Relaxed crystal structures

CaLa2Cu2O6 (I4/mmm), relaxed in r2SCAN+U:
{"group": "I4/mmm", "cell": {"a": 3.824, "c": 19.3}, "sites": [["Ca", "2a", 0, 0, 0], ["La", "4e", 0, 0, 0.1748], ["Cu", "4e", 0, 0, 0.4191], ["O", "4e", 0, 0, 0.2951], ["O", "8g", 0, 0.5, 0.0819]]}

BaLa2Cu2O6 (I4/mmm), relaxed in r2SCAN+U:
{"group": "I4/mmm", "cell": {"a": 3.886, "c": 20.523}, "sites": [["Ba", "2a", 0, 0, 0], ["La", "4e", 0, 0, 0.1795], ["Cu", "4e", 0, 0, 0.402], ["O", "4e", 0, 0, 0.2922], ["O", "8g", 0, 0.5, 0.0955]]}

SrY2Cu2O6 (I4/mmm), relaxed in r2SCAN+U:
{"group": "I4/mmm", "cell": {"a": 3.799, "c": 18.929}, "sites": [["Sr", "2a", 0, 0, 0], ["Y", "4e", 0, 0, 0.1781], ["Cu", "4e", 0, 0, 0.4063], ["O", "4e", 0, 0, 0.2907], ["O", "8g", 0, 0.5, 0.0942]]}

CaCu2Sc2O6 (I4/mmm), relaxed in r2SCAN+U:
{"group": "I4/mmm", "cell": {"a": 3.76, "c": 17.353}, "sites": [["Ca", "2a", 0, 0, 0], ["Sc", "4e", 0, 0, 0.1776], ["Cu", "4e", 0, 0, 0.4094], ["O", "4e", 0, 0, 0.2858], ["O", "8g", 0, 0.5, 0.0936]]}

CaCu2Sc2O6 (C2/m), relaxed in r2SCAN+U:
{"group": "C2/m", "cell": {"a": 5.368, "b": 5.369, "c": 9.364, "beta": 110.7}, "sites": [["Ca", "2a", 0, 0, 0], ["Sc", "4i", 0.2625, 0, 0.3521], ["Cu", "4i", 0.6192, 0, 0.1849], ["O", "4i", 0.6743, 0, 0.4319], ["O", "8j", 0.3679, 0.2529, 0.1841]]}

La2Cu2MgO6 (I4/mmm), relaxed in r2SCAN+U:
{"group": "I4/mmm", "cell": {"a": 3.774, "c": 18.807}, "sites": [["Mg", "2a", 0, 0, 0], ["La", "4e", 0, 0, 0.1723], ["Cu", "4e", 0, 0, 0.427], ["O", "4e", 0, 0, 0.2965], ["O", "8g", 0, 0.5, 0.0746]]}
